Relaxed surfaces of Ta7Pd3Ni18 (C2/m)

Miller indices refer to the conventional cell with roughly a = 11.6 Å, b = 7.5 Å, c = 8.2 Å, beta = 98.1°. A slab's termination, or an adsorbate's site, needn't be the most stable one. Unless it was free, the lattice is the bulk crystal's, which may come from another functional.

A (22-3) slab with C added as an adsorbate (1 C, 72 Ni, 12 Pd and 28 Ta atoms), relaxed in RPBE with the first 56 atoms held:
113
Lattice="7.0085 0 0 -0.4945 24.3184 0 0 0 21.483" pbc="T T F"
Pd 6.744 12.183 6.009
Pd 3.391 6.106 6.142
Pd 3.106 18.25 6.097
Ni 2.839 8.731 6.223
Ni 3.698 15.591 6.24
Ni 0.555 19.126 6.157
Ni 4.528 22.631 6.234
Ni 4.405 0.845 6.318
Ni 1.961 1.744 6.288
Ni 6.486 2.647 6.325
Ni 1.342 4.28 6.316
Ni 5.941 5.169 6.255
Ni 5.341 7.814 6.303
Ni 0.317 9.576 6.273
Ni 2.276 11.269 6.313
Ni 4.219 13.096 6.332
Ni 6.136 14.79 6.337
Ni 1.154 16.499 6.268
Ni 5.151 20.092 6.271
Ta 2.639 20.935 6.342
Ni -0.011 21.784 6.265
Ni 2.036 23.51 6.327
Ta 6.999 0.033 6.423
Ta 3.906 3.441 6.367
Ta 0.796 6.893 6.361
Ta 4.766 10.376 6.4
Ta 1.762 13.908 6.4
Ta 5.708 17.353 6.383
Ta 1.538 17.995 8.238
Ta 3.849 7.595 8.347
Ta 0.727 11.118 8.279
Ta 5.455 21.498 8.292
Ta 2.895 0.617 8.382
Ni 2.398 3.238 8.448
Ta -0.085 4.158 8.369
Ni 4.376 4.973 8.436
Ni 1.877 5.803 8.388
Ni 6.333 6.68 8.448
Ni 5.757 9.297 8.37
Ni 5.191 11.941 8.404
Ni 2.692 12.782 8.42
Ni 0.174 13.667 8.433
Ta 4.637 14.551 8.363
Ni 2.127 15.359 8.394
Ni 6.642 16.258 8.408
Ni 4.146 17.131 8.379
Ni 6.055 18.844 8.399
Ni 3.592 19.717 8.362
Pd 1.035 20.621 8.41
Ni 3.025 22.365 8.447
Ni 0.497 23.245 8.391
Ni 4.982 24.072 8.436
Ni 0.459 1.482 8.485
Pd 4.943 2.347 8.473
Pd 1.293 8.443 8.458
Ni 3.287 10.216 8.455
Ni 0.311 5.609 10.543
Ni 4.212 9.04 10.525
Pd 6.207 10.807 10.52
Ni 1.17 12.558 10.529
Ni 3.126 14.256 10.537
Ni 5.112 15.996 10.527
Pd 2.572 16.884 10.516
Ni 0.036 17.739 10.473
Ni 2.048 19.471 10.505
Ni 4.026 21.189 10.528
Ni 1.43 0.449 10.566
Ni 3.333 2.153 10.604
Ni 0.84 3.039 10.553
Ni 5.365 3.919 10.583
Ta 2.861 4.723 10.617
Ni 4.803 6.49 10.556
Ni 2.305 7.324 10.578
Ni 1.741 9.955 10.613
Ta 3.653 11.647 10.632
Ni 5.623 13.438 10.6
Ta 0.585 15.071 10.605
Ta 4.621 18.629 10.618
Ni 6.565 20.325 10.632
Ni 3.441 23.895 10.588
Ta 5.966 1.279 10.737
Ta 6.772 8.142 10.703
Ta 1.608 22.077 10.726
Pd 6.001 22.927 10.654
Ta 0.541 19.055 12.534
Ta 1.75 2.071 12.625
Ta 5.733 5.389 12.584
Ta 2.738 8.881 12.586
Ta 6.716 12.33 12.627
Ta 3.633 15.711 12.609
Ni 6.321 2.828 12.705
Ni 1.349 4.551 12.651
Ni 3.275 6.199 12.651
Ni 5.226 8 12.672
Ni 0.172 9.685 12.712
Ni 2.168 11.421 12.683
Ni 1.578 14.03 12.717
Ni 6.184 14.923 12.676
Ni 1.046 16.523 12.672
Ni 5.592 17.432 12.686
Ni 3.192 18.206 12.714
Ni 5.092 20.031 12.675
Ni 2.625 20.508 12.709
Ta 4.195 22.659 12.668
Ni 1.786 23.895 12.669
Ni 6.896 0.241 12.827
Ni 3.799 3.725 12.753
Ni 4.67 10.507 12.762
Ni 0.225 21.761 12.821
Pd 4.379 1.087 12.857
Pd 4.125 13.097 12.859
Pd 0.75 7.109 12.996
C 2.112 22.18 13.133

A (22-3) slab with C added as an adsorbate (1 C, 72 Ni, 12 Pd and 28 Ta atoms), relaxed in RPBE with the first 56 atoms held:
113
Lattice="7.0085 0 0 -0.4945 24.3184 0 0 0 21.483" pbc="T T F"
Pd 6.744 12.183 6.009
Pd 3.391 6.106 6.142
Pd 3.106 18.25 6.097
Ni 2.839 8.731 6.223
Ni 3.698 15.591 6.24
Ni 0.555 19.126 6.157
Ni 4.528 22.631 6.234
Ni 4.405 0.845 6.318
Ni 1.961 1.744 6.288
Ni 6.486 2.647 6.325
Ni 1.342 4.28 6.316
Ni 5.941 5.169 6.255
Ni 5.341 7.814 6.303
Ni 0.317 9.576 6.273
Ni 2.276 11.269 6.313
Ni 4.219 13.096 6.332
Ni 6.136 14.79 6.337
Ni 1.154 16.499 6.268
Ni 5.151 20.092 6.271
Ta 2.639 20.935 6.342
Ni -0.011 21.784 6.265
Ni 2.036 23.51 6.327
Ta 6.999 0.033 6.423
Ta 3.906 3.441 6.367
Ta 0.796 6.893 6.361
Ta 4.766 10.376 6.4
Ta 1.762 13.908 6.4
Ta 5.708 17.353 6.383
Ta 1.538 17.995 8.238
Ta 3.849 7.595 8.347
Ta 0.727 11.118 8.279
Ta 5.455 21.498 8.292
Ta 2.895 0.617 8.382
Ni 2.398 3.238 8.448
Ta -0.085 4.158 8.369
Ni 4.376 4.973 8.436
Ni 1.877 5.803 8.388
Ni 6.333 6.68 8.448
Ni 5.757 9.297 8.37
Ni 5.191 11.941 8.404
Ni 2.692 12.782 8.42
Ni 0.174 13.667 8.433
Ta 4.637 14.551 8.363
Ni 2.127 15.359 8.394
Ni 6.642 16.258 8.408
Ni 4.146 17.131 8.379
Ni 6.055 18.844 8.399
Ni 3.592 19.717 8.362
Pd 1.035 20.621 8.41
Ni 3.025 22.365 8.447
Ni 0.497 23.245 8.391
Ni 4.982 24.072 8.436
Ni 0.459 1.482 8.485
Pd 4.943 2.347 8.473
Pd 1.293 8.443 8.458
Ni 3.287 10.216 8.455
Ni 0.317 5.584 10.55
Ni 4.193 9.031 10.53
Pd 6.178 10.795 10.518
Ni 1.135 12.55 10.529
Ni 0.022 17.752 10.495
Ni 2.09 19.541 10.543
Ni 4.035 21.227 10.546
Ni 1.47 0.424 10.585
Ni 3.371 2.132 10.605
Ni 0.87 3.001 10.575
Ni 5.38 3.896 10.59
Ta 2.867 4.704 10.619
Ni 4.802 6.47 10.562
Ni 2.299 7.306 10.578
Ni 1.717 9.943 10.611
Ta 3.613 11.65 10.639
Ni 5.563 13.425 10.581
Ni 3.085 14.299 10.572
Ta 0.533 15.049 10.585
Ni 5.057 16.012 10.551
Pd 2.523 16.942 10.575
Ta 4.656 18.659 10.57
Ni 6.577 20.34 10.594
Pd 6.012 22.957 10.574
Ni 3.453 23.88 10.619
Ta 5.987 1.268 10.745
Ta 6.76 8.126 10.702
Ta 1.594 22.103 10.681
Ta 1.822 1.917 12.605
Ni 1.371 4.471 12.646
Ta 5.737 5.35 12.585
Ta 2.708 8.864 12.584
Ta 6.609 12.322 12.626
Ni 5.98 14.879 12.636
Ni 5.535 17.506 12.648
Ta 0.663 19.126 12.572
Ni 5.167 20.155 12.643
Ta 4.439 22.687 12.65
Ni 6.371 2.77 12.714
Ni 3.81 3.675 12.746
Ni 3.276 6.16 12.651
Ni 5.206 7.98 12.667
Ni 0.139 9.661 12.708
Ni 2.095 11.406 12.673
Ni 1.449 14.008 12.701
Ta 3.468 15.87 12.711
Ni 0.733 16.419 12.728
Ni 3.325 18.667 12.747
Ni 2.577 21.025 12.738
Ni 0.116 21.79 12.717
Ni 1.91 23.522 12.702
Ni 6.988 0.14 12.823
Ni 4.625 10.509 12.757
Pd 3.997 13.137 12.846
Pd 4.431 1.031 12.894
Pd 0.744 7.066 12.981
C 2.057 17.505 13.283

A (22-3) slab with C added as an adsorbate (1 C, 72 Ni, 12 Pd and 28 Ta atoms), relaxed in RPBE with the first 56 atoms held:
113
Lattice="7.0085 0 0 -0.4945 24.3184 0 0 0 21.483" pbc="T T F"
Pd 6.744 12.183 6.009
Pd 3.391 6.106 6.142
Pd 3.106 18.25 6.097
Ni 2.839 8.731 6.223
Ni 3.698 15.591 6.24
Ni 0.555 19.126 6.157
Ni 4.528 22.631 6.234
Ni 4.405 0.845 6.318
Ni 1.961 1.744 6.288
Ni 6.486 2.647 6.325
Ni 1.342 4.28 6.316
Ni 5.941 5.169 6.255
Ni 5.341 7.814 6.303
Ni 0.317 9.576 6.273
Ni 2.276 11.269 6.313
Ni 4.219 13.096 6.332
Ni 6.136 14.79 6.337
Ni 1.154 16.499 6.268
Ni 5.151 20.092 6.271
Ta 2.639 20.935 6.342
Ni -0.011 21.784 6.265
Ni 2.036 23.51 6.327
Ta 6.999 0.033 6.423
Ta 3.906 3.441 6.367
Ta 0.796 6.893 6.361
Ta 4.766 10.376 6.4
Ta 1.762 13.908 6.4
Ta 5.708 17.353 6.383
Ta 1.538 17.995 8.238
Ta 3.849 7.595 8.347
Ta 0.727 11.118 8.279
Ta 5.455 21.498 8.292
Ta 2.895 0.617 8.382
Ni 2.398 3.238 8.448
Ta -0.085 4.158 8.369
Ni 4.376 4.973 8.436
Ni 1.877 5.803 8.388
Ni 6.333 6.68 8.448
Ni 5.757 9.297 8.37
Ni 5.191 11.941 8.404
Ni 2.692 12.782 8.42
Ni 0.174 13.667 8.433
Ta 4.637 14.551 8.363
Ni 2.127 15.359 8.394
Ni 6.642 16.258 8.408
Ni 4.146 17.131 8.379
Ni 6.055 18.844 8.399
Ni 3.592 19.717 8.362
Pd 1.035 20.621 8.41
Ni 3.025 22.365 8.447
Ni 0.497 23.245 8.391
Ni 4.982 24.072 8.436
Ni 0.459 1.482 8.485
Pd 4.943 2.347 8.473
Pd 1.293 8.443 8.458
Ni 3.287 10.216 8.455
Ni 4.788 6.515 10.537
Ni 4.203 9.058 10.525
Pd 6.202 10.819 10.523
Ni 1.165 12.575 10.532
Ni 3.124 14.277 10.545
Ni 5.102 16.005 10.531
Pd 2.557 16.896 10.51
Ni 0.033 17.753 10.488
Ni 2.031 19.485 10.537
Ni 3.986 21.186 10.522
Ni 1.474 0.397 10.579
Ni 3.39 2.108 10.636
Ni 0.885 3.017 10.554
Ni 5.362 3.926 10.581
Ta 2.865 4.723 10.615
Ni 0.297 5.603 10.559
Ni 2.296 7.332 10.578
Ni 1.734 9.972 10.607
Ta 3.648 11.666 10.634
Ni 5.62 13.451 10.594
Ta 0.577 15.086 10.61
Ta 4.609 18.618 10.59
Ni 6.521 20.304 10.597
Pd 5.984 22.935 10.554
Ta 6.772 8.15 10.704
Ta 1.565 22.069 10.693
Ni 3.444 23.872 10.654
Ta 6.006 1.268 10.813
Ta 1.729 1.901 12.634
Ni 1.366 4.511 12.627
Ta 5.67 5.521 12.605
Ni 3.248 6.22 12.646
Ta 2.722 8.914 12.583
Ta 6.702 12.366 12.625
Ta 3.598 15.798 12.619
Ta 0.529 19.142 12.556
Ta 4.381 22.529 12.631
Ni 6.317 3.114 12.663
Ni 3.791 3.714 12.731
Ni 5.214 8.059 12.681
Ni 0.169 9.711 12.712
Ni 2.156 11.458 12.682
Ni 1.562 14.077 12.727
Ni 6.162 14.962 12.666
Ni 1.022 16.578 12.663
Ni 5.545 17.476 12.688
Ni 3.11 18.375 12.669
Ni 4.985 20.007 12.657
Ni 2.488 20.877 12.739
Ni 0.06 21.647 12.712
Ni 1.936 23.445 12.735
Ni 4.655 10.553 12.767
Pd 4.108 13.153 12.844
Ni 6.501 24.009 12.914
Pd 4.475 1.008 12.962
Pd 0.75 7.124 12.999
C 6.698 1.423 13.18

A (22-3) slab (72 Ni, 12 Pd and 28 Ta atoms), relaxed in RPBE with the first 56 atoms held:
112
Lattice="7.0085 0 0 -0.4945 24.3184 0 0 0 21.483" pbc="T T F"
Pd 6.744 12.183 6.009
Pd 3.391 6.106 6.142
Pd 3.106 18.25 6.097
Ni 2.839 8.731 6.223
Ni 3.698 15.591 6.24
Ni 0.555 19.126 6.157
Ni 4.528 22.631 6.234
Ni 4.405 0.845 6.318
Ni 1.961 1.744 6.288
Ni 6.486 2.647 6.325
Ni 1.342 4.28 6.316
Ni 5.941 5.169 6.255
Ni 5.341 7.814 6.303
Ni 0.317 9.576 6.273
Ni 2.276 11.269 6.313
Ni 4.219 13.096 6.332
Ni 6.136 14.79 6.337
Ni 1.154 16.499 6.268
Ni 5.151 20.092 6.271
Ta 2.639 20.935 6.342
Ni -0.011 21.784 6.265
Ni 2.036 23.51 6.327
Ta 6.999 0.033 6.423
Ta 3.906 3.441 6.367
Ta 0.796 6.893 6.361
Ta 4.766 10.376 6.4
Ta 1.762 13.908 6.4
Ta 5.708 17.353 6.383
Ta 1.538 17.995 8.238
Ta 3.849 7.595 8.347
Ta 0.727 11.118 8.279
Ta 5.455 21.498 8.292
Ta 2.895 0.617 8.382
Ni 2.398 3.238 8.448
Ta -0.085 4.158 8.369
Ni 4.376 4.973 8.436
Ni 1.877 5.803 8.388
Ni 6.333 6.68 8.448
Ni 5.757 9.297 8.37
Ni 5.191 11.941 8.404
Ni 2.692 12.782 8.42
Ni 0.174 13.667 8.433
Ta 4.637 14.551 8.363
Ni 2.127 15.359 8.394
Ni 6.642 16.258 8.408
Ni 4.146 17.131 8.379
Ni 6.055 18.844 8.399
Ni 3.592 19.717 8.362
Pd 1.035 20.621 8.41
Ni 3.025 22.365 8.447
Ni 0.497 23.245 8.391
Ni 4.982 24.072 8.436
Ni 0.459 1.482 8.485
Pd 4.943 2.347 8.473
Pd 1.293 8.443 8.458
Ni 3.287 10.216 8.455
Ni 4.215 9.04 10.528
Pd 6.209 10.814 10.526
Ni 1.169 12.577 10.535
Ni 3.127 14.283 10.55
Ni 5.104 16.017 10.535
Pd 2.559 16.91 10.511
Ni 0.034 17.773 10.498
Ni 2.024 19.503 10.548
Ni 3.981 21.206 10.538
Ni 1.45 0.409 10.585
Ni 3.357 2.124 10.604
Ni 0.861 2.995 10.576
Ni 5.376 3.896 10.59
Ta 2.866 4.703 10.621
Ni 0.32 5.588 10.551
Ni 4.81 6.474 10.564
Ni 2.312 7.315 10.58
Ni 1.744 9.959 10.615
Ta 3.652 11.661 10.635
Ni 5.626 13.453 10.597
Ta 0.579 15.098 10.614
Ta 4.605 18.637 10.598
Ni 6.506 20.328 10.594
Pd 5.974 22.952 10.571
Ni 3.414 23.857 10.62
Ta 5.965 1.261 10.743
Ta 6.774 8.138 10.703
Ta 1.554 22.075 10.695
Ta 1.795 1.9 12.603
Ni 1.364 4.463 12.647
Ta 5.739 5.346 12.585
Ta 2.737 8.878 12.584
Ta 6.709 12.362 12.623
Ta 3.599 15.814 12.618
Ta 0.505 19.223 12.56
Ta 4.371 22.64 12.638
Ni 6.347 2.752 12.714
Ni 3.802 3.662 12.742
Ni 3.283 6.157 12.652
Ni 5.227 7.985 12.67
Ni 0.176 9.677 12.709
Ni 2.163 11.44 12.681
Ni 1.563 14.086 12.726
Ni 6.163 14.976 12.668
Ni 1.021 16.607 12.659
Ni 5.544 17.511 12.691
Ni 3.096 18.41 12.664
Ni 4.967 20.06 12.655
Ni 0.007 21.791 12.716
Ni 1.854 23.486 12.713
Ni 6.945 0.13 12.825
Ni 4.664 10.523 12.758
Pd 4.115 13.149 12.839
Ni 2.483 20.943 12.754
Pd 4.393 1.002 12.883
Pd 0.761 7.069 12.965

A (22-3) slab with O added as an adsorbate (72 Ni, 1 O, 12 Pd and 28 Ta atoms), relaxed in RPBE with the first 56 atoms held:
113
Lattice="7.0085 0 0 -0.4945 24.3184 0 0 0 21.483" pbc="T T F"
Pd 6.744 12.183 6.009
Pd 3.391 6.106 6.142
Pd 3.106 18.25 6.097
Ni 2.839 8.731 6.223
Ni 3.698 15.591 6.24
Ni 0.555 19.126 6.157
Ni 4.528 22.631 6.234
Ni 4.405 0.845 6.318
Ni 1.961 1.744 6.288
Ni 6.486 2.647 6.325
Ni 1.342 4.28 6.316
Ni 5.941 5.169 6.255
Ni 5.341 7.814 6.303
Ni 0.317 9.576 6.273
Ni 2.276 11.269 6.313
Ni 4.219 13.096 6.332
Ni 6.136 14.79 6.337
Ni 1.154 16.499 6.268
Ni 5.151 20.092 6.271
Ta 2.639 20.935 6.342
Ni -0.011 21.784 6.265
Ni 2.036 23.51 6.327
Ta 6.999 0.033 6.423
Ta 3.906 3.441 6.367
Ta 0.796 6.893 6.361
Ta 4.766 10.376 6.4
Ta 1.762 13.908 6.4
Ta 5.708 17.353 6.383
Ta 1.538 17.995 8.238
Ta 3.849 7.595 8.347
Ta 0.727 11.118 8.279
Ta 5.455 21.498 8.292
Ta 2.895 0.617 8.382
Ni 2.398 3.238 8.448
Ta -0.085 4.158 8.369
Ni 4.376 4.973 8.436
Ni 1.877 5.803 8.388
Ni 6.333 6.68 8.448
Ni 5.757 9.297 8.37
Ni 5.191 11.941 8.404
Ni 2.692 12.782 8.42
Ni 0.174 13.667 8.433
Ta 4.637 14.551 8.363
Ni 2.127 15.359 8.394
Ni 6.642 16.258 8.408
Ni 4.146 17.131 8.379
Ni 6.055 18.844 8.399
Ni 3.592 19.717 8.362
Pd 1.035 20.621 8.41
Ni 3.025 22.365 8.447
Ni 0.497 23.245 8.391
Ni 4.982 24.072 8.436
Ni 0.459 1.482 8.485
Pd 4.943 2.347 8.473
Pd 1.293 8.443 8.458
Ni 3.287 10.216 8.455
Ni 0.321 5.595 10.548
Ni 4.217 9.04 10.527
Pd 6.21 10.81 10.524
Ni 1.171 12.569 10.533
Ni 3.128 14.273 10.545
Ni 5.107 16.006 10.528
Pd 2.563 16.898 10.509
Ni 0.043 17.754 10.482
Ni 2.046 19.488 10.531
Ni 1.441 0.421 10.591
Ni 3.352 2.142 10.599
Ni 0.859 3.009 10.569
Ni 5.377 3.908 10.583
Ta 2.868 4.716 10.616
Ni 4.811 6.48 10.562
Ni 2.313 7.319 10.58
Ni 1.746 9.958 10.615
Ta 3.654 11.657 10.635
Ni 5.626 13.446 10.596
Ta 0.581 15.087 10.611
Ta 4.613 18.634 10.621
Ni 6.521 20.323 10.588
Ni 4.004 21.191 10.56
Pd 5.967 22.94 10.615
Ni 3.386 23.901 10.553
Ta 5.958 1.261 10.73
Ta 6.777 8.139 10.704
Ta 1.55 22.084 10.7
Ta 0.537 19.17 12.529
Ta 1.807 1.929 12.592
Ni 1.371 4.483 12.642
Ta 5.747 5.357 12.583
Ta 2.741 8.88 12.585
Ta 6.714 12.353 12.624
Ta 3.61 15.793 12.612
Ni 6.346 2.782 12.697
Ni 3.811 3.681 12.738
Ni 3.289 6.17 12.65
Ni 5.232 7.991 12.671
Ni 0.179 9.68 12.711
Ni 2.167 11.436 12.682
Ni 1.57 14.072 12.723
Ni 6.171 14.96 12.666
Ni 1.03 16.583 12.659
Ni 5.552 17.468 12.693
Ni 3.101 18.371 12.68
Ni 5.024 19.984 12.687
Ni 2.461 20.917 12.69
Ni 1.854 23.491 12.713
Ni 6.973 0.218 12.794
Ni 4.668 10.52 12.76
Pd 4.12 13.138 12.844
Ni 0.046 21.7 12.795
Ta 4.384 22.644 12.764
Pd 4.395 1.023 12.875
Pd 0.764 7.08 12.978
O 5.352 21.761 14.05

A (22-3) slab with O added as an adsorbate (72 Ni, 1 O, 12 Pd and 28 Ta atoms), relaxed in RPBE with the first 56 atoms held:
113
Lattice="7.0085 0 0 -0.4945 24.3184 0 0 0 21.483" pbc="T T F"
Pd 6.744 12.183 6.009
Pd 3.391 6.106 6.142
Pd 3.106 18.25 6.097
Ni 2.839 8.731 6.223
Ni 3.698 15.591 6.24
Ni 0.555 19.126 6.157
Ni 4.528 22.631 6.234
Ni 4.405 0.845 6.318
Ni 1.961 1.744 6.288
Ni 6.486 2.647 6.325
Ni 1.342 4.28 6.316
Ni 5.941 5.169 6.255
Ni 5.341 7.814 6.303
Ni 0.317 9.576 6.273
Ni 2.276 11.269 6.313
Ni 4.219 13.096 6.332
Ni 6.136 14.79 6.337
Ni 1.154 16.499 6.268
Ni 5.151 20.092 6.271
Ta 2.639 20.935 6.342
Ni -0.011 21.784 6.265
Ni 2.036 23.51 6.327
Ta 6.999 0.033 6.423
Ta 3.906 3.441 6.367
Ta 0.796 6.893 6.361
Ta 4.766 10.376 6.4
Ta 1.762 13.908 6.4
Ta 5.708 17.353 6.383
Ta 1.538 17.995 8.238
Ta 3.849 7.595 8.347
Ta 0.727 11.118 8.279
Ta 5.455 21.498 8.292
Ta 2.895 0.617 8.382
Ni 2.398 3.238 8.448
Ta -0.085 4.158 8.369
Ni 4.376 4.973 8.436
Ni 1.877 5.803 8.388
Ni 6.333 6.68 8.448
Ni 5.757 9.297 8.37
Ni 5.191 11.941 8.404
Ni 2.692 12.782 8.42
Ni 0.174 13.667 8.433
Ta 4.637 14.551 8.363
Ni 2.127 15.359 8.394
Ni 6.642 16.258 8.408
Ni 4.146 17.131 8.379
Ni 6.055 18.844 8.399
Ni 3.592 19.717 8.362
Pd 1.035 20.621 8.41
Ni 3.025 22.365 8.447
Ni 0.497 23.245 8.391
Ni 4.982 24.072 8.436
Ni 0.459 1.482 8.485
Pd 4.943 2.347 8.473
Pd 1.293 8.443 8.458
Ni 3.287 10.216 8.455
Ni 0.318 5.596 10.549
Ni 4.213 9.044 10.527
Pd 6.208 10.813 10.524
Ni 1.169 12.572 10.534
Ni 3.126 14.276 10.546
Ni 5.105 16.009 10.532
Pd 2.558 16.899 10.509
Ni 0.04 17.765 10.492
Ni 2.036 19.493 10.538
Ni 3.999 21.188 10.525
Ni 1.45 0.411 10.598
Ni 3.353 2.141 10.595
Ni 0.858 3.016 10.561
Ni 5.378 3.906 10.58
Ta 2.868 4.721 10.616
Ni 4.808 6.485 10.559
Ni 2.309 7.322 10.579
Ni 1.743 9.961 10.614
Ta 3.652 11.66 10.635
Ni 5.623 13.45 10.597
Ta 0.577 15.091 10.612
Ta 4.607 18.63 10.594
Ni 6.522 20.329 10.598
Pd 5.967 22.934 10.589
Ni 3.414 23.882 10.602
Ta 5.979 1.258 10.741
Ta 6.774 8.142 10.704
Ta 1.562 22.078 10.705
Ta 1.78 1.93 12.59
Ni 1.363 4.486 12.639
Ta 5.736 5.361 12.582
Ni 3.279 6.178 12.649
Ta 2.736 8.883 12.584
Ta 6.709 12.358 12.624
Ta 3.603 15.803 12.618
Ta 0.517 19.203 12.554
Ni 4.975 20.014 12.619
Ni 6.339 2.796 12.699
Ni 3.806 3.696 12.747
Ni 5.226 7.997 12.671
Ni 0.175 9.685 12.711
Ni 2.163 11.441 12.682
Ni 1.564 14.078 12.724
Ni 6.165 14.967 12.667
Ni 1.023 16.592 12.658
Ni 5.547 17.487 12.683
Ni 3.095 18.379 12.664
Ni 2.489 20.915 12.73
Ta 4.393 22.63 12.75
Ni 1.922 23.476 12.716
Pd 4.354 1.066 12.846
Ni 4.664 10.526 12.76
Pd 4.115 13.143 12.844
Ni 0.044 21.71 12.799
Ni -0.003 0.176 12.873
Pd 0.755 7.084 12.977
O 5.807 22.859 13.959

A (22-3) slab with O added as an adsorbate (72 Ni, 1 O, 12 Pd and 28 Ta atoms), relaxed in RPBE with the first 56 atoms held:
113
Lattice="7.0085 0 0 -0.4945 24.3184 0 0 0 21.483" pbc="T T F"
Pd 6.744 12.183 6.009
Pd 3.391 6.106 6.142
Pd 3.106 18.25 6.097
Ni 2.839 8.731 6.223
Ni 3.698 15.591 6.24
Ni 0.555 19.126 6.157
Ni 4.528 22.631 6.234
Ni 4.405 0.845 6.318
Ni 1.961 1.744 6.288
Ni 6.486 2.647 6.325
Ni 1.342 4.28 6.316
Ni 5.941 5.169 6.255
Ni 5.341 7.814 6.303
Ni 0.317 9.576 6.273
Ni 2.276 11.269 6.313
Ni 4.219 13.096 6.332
Ni 6.136 14.79 6.337
Ni 1.154 16.499 6.268
Ni 5.151 20.092 6.271
Ta 2.639 20.935 6.342
Ni -0.011 21.784 6.265
Ni 2.036 23.51 6.327
Ta 6.999 0.033 6.423
Ta 3.906 3.441 6.367
Ta 0.796 6.893 6.361
Ta 4.766 10.376 6.4
Ta 1.762 13.908 6.4
Ta 5.708 17.353 6.383
Ta 1.538 17.995 8.238
Ta 3.849 7.595 8.347
Ta 0.727 11.118 8.279
Ta 5.455 21.498 8.292
Ta 2.895 0.617 8.382
Ni 2.398 3.238 8.448
Ta -0.085 4.158 8.369
Ni 4.376 4.973 8.436
Ni 1.877 5.803 8.388
Ni 6.333 6.68 8.448
Ni 5.757 9.297 8.37
Ni 5.191 11.941 8.404
Ni 2.692 12.782 8.42
Ni 0.174 13.667 8.433
Ta 4.637 14.551 8.363
Ni 2.127 15.359 8.394
Ni 6.642 16.258 8.408
Ni 4.146 17.131 8.379
Ni 6.055 18.844 8.399
Ni 3.592 19.717 8.362
Pd 1.035 20.621 8.41
Ni 3.025 22.365 8.447
Ni 0.497 23.245 8.391
Ni 4.982 24.072 8.436
Ni 0.459 1.482 8.485
Pd 4.943 2.347 8.473
Pd 1.293 8.443 8.458
Ni 3.287 10.216 8.455
Ni 0.321 5.581 10.548
Ni 4.229 9.034 10.521
Pd 6.229 10.814 10.527
Ni 5.099 16.027 10.527
Pd 2.555 16.922 10.498
Ni 0.035 17.779 10.493
Ni 2.023 19.506 10.549
Ni 3.981 21.213 10.537
Ni 1.446 0.41 10.584
Ni 3.356 2.119 10.603
Ni 0.859 2.991 10.576
Ni 5.375 3.889 10.589
Ta 2.865 4.697 10.616
Ni 4.81 6.464 10.563
Ni 2.32 7.304 10.571
Ni 1.759 9.965 10.621
Ni 1.174 12.557 10.552
Ni 5.609 13.485 10.558
Ni 3.123 14.279 10.563
Ta 0.592 15.084 10.624
Ta 4.608 18.646 10.597
Ni 6.509 20.334 10.589
Pd 5.971 22.954 10.572
Ni 3.415 23.857 10.623
Ta 5.963 1.259 10.745
Ta 6.776 8.132 10.697
Ta 3.665 11.661 10.654
Ta 1.551 22.078 10.69
Ta 1.797 1.893 12.603
Ni 1.371 4.45 12.645
Ta 5.749 5.332 12.586
Ni 3.291 6.14 12.649
Ta 2.753 8.851 12.579
Ni 6.126 15.02 12.637
Ta 3.581 15.824 12.605
Ta 0.499 19.228 12.559
Ta 4.369 22.639 12.644
Ni 6.352 2.745 12.717
Ni 3.807 3.652 12.738
Ni 5.227 7.953 12.668
Ni 0.183 9.625 12.671
Ni 4.691 10.498 12.74
Ta 6.698 12.349 12.729
Ni 1.005 16.636 12.651
Ni 5.545 17.528 12.691
Ni 3.095 18.418 12.659
Ni 4.969 20.07 12.654
Ni 2.479 20.947 12.746
Ni 0.008 21.794 12.717
Ni 1.855 23.482 12.712
Ni 6.947 0.125 12.826
Ni 2.22 11.33 12.764
Ni 1.631 14.165 12.793
Pd 4.398 1 12.889
Pd 4.165 13.137 12.861
Pd 0.768 7.042 12.958
O 1.065 12.466 13.977
